Relaxed point defects in YMoN2 (Pnma)

Each is one defect in a periodic cell, named by the atoms that it adds and removes. Nearby atoms may have rearranged, and its site needn't be the most stable one. Unless it was free, the lattice is the bulk crystal's, which may come from another functional.

Al in place of one N atom (AlMo24N47Y24, net moment 0.9 μB), relaxed in r2SCAN:
96
Lattice="-5.7046 -9.5689 0 0 -19.1378 0 11.4093 9.5689 10.5476" pbc="T T T"
N -1.358 -18.339 0.09
N -1.366 -15.14 0.075
N -1.36 -11.961 0.069
N -1.36 -8.77 0.061
N -1.359 -5.58 0.069
N -1.366 -2.401 0.075
Mo -2.472 -23.136 0.98
Mo -2.466 -19.942 0.974
Mo -2.466 -16.736 0.974
Mo -2.472 -13.542 0.98
Mo -2.479 -10.383 0.952
Mo -2.479 -7.157 0.952
Y 0.458 -15.122 1.516
Y 0.463 -11.957 1.549
Y 0.491 -8.77 1.533
Y 0.463 -5.583 1.55
Y 0.458 -2.418 1.516
Y 0.463 -18.339 1.592
N -0.964 -19.963 2.6
N -0.964 -16.715 2.6
N 1.947 -16.716 2.614
N -0.948 -13.53 2.631
N 1.915 -13.549 2.638
N -0.891 -10.379 2.606
N 1.929 -10.361 2.645
N -0.891 -7.161 2.606
N 1.929 -7.179 2.645
N -0.948 -4.01 2.631
N 1.915 -3.991 2.638
N 1.947 -0.824 2.614
Y 3.521 0.799 3.572
Y 3.292 -15.163 3.734
Y 3.269 -11.981 3.727
Y 3.305 -8.77 3.718
Y 3.269 -5.559 3.727
Y 3.292 -2.377 3.734
Mo 0.276 -20.208 4.24
Mo 0.276 -16.469 4.24
Mo 0.346 -13.509 4.303
Mo 0.388 -10.358 4.311
Mo 0.388 -7.183 4.311
Mo 0.346 -4.031 4.303
Al 1.42 -18.339 5.023
N 1.445 -15.054 5.204
N 1.471 -11.954 5.209
N 1.491 -8.77 5.207
N 1.471 -5.586 5.209
N 1.445 -2.487 5.204
N 4.23 -16.763 5.339
N 4.23 -0.777 5.339
N 4.211 -13.58 5.363
N 4.21 -10.393 5.375
N 4.21 -7.147 5.375
N 4.212 -3.96 5.363
Mo 5.344 0.799 6.245
Mo 5.335 -15.167 6.255
Mo 5.318 -12.031 6.277
Mo 5.1 -8.77 6.341
Mo 5.318 -5.509 6.276
Mo 5.335 -2.373 6.255
Y 2.397 -13.534 6.835
Y 2.375 -10.382 6.829
Y 2.375 -7.158 6.829
Y 2.397 -4.006 6.835
Y 2.461 -20.015 6.911
Y 2.461 -16.663 6.911
N 6.646 -8.77 7.841
N 3.796 -18.339 7.919
N 6.645 -15.159 7.926
N 3.805 -15.127 7.92
N 3.788 -11.96 7.924
N 6.649 -11.977 7.933
N 3.781 -8.77 7.916
N 3.788 -5.58 7.924
N 6.649 -5.563 7.933
N 3.805 -2.413 7.92
N 6.645 -2.381 7.926
N 6.643 0.799 7.914
Y 5.273 -16.746 9.014
Y 5.267 -13.558 9.01
Y 5.283 -10.382 9.019
Y 5.283 -7.158 9.019
Y 5.267 -3.982 9.01
Y 5.273 -0.794 9.014
Mo 8.203 -11.978 9.6
Mo 8.216 -8.77 9.584
Mo 8.203 -5.562 9.6
Mo 8.203 -2.388 9.577
Mo 8.194 0.799 9.589
Mo 8.203 3.986 9.577
N 7.088 -16.744 10.481
N 7.093 -13.56 10.478
N 7.103 -10.368 10.471
N 7.103 -7.172 10.471
N 7.093 -3.98 10.478
N 7.088 -0.795 10.481
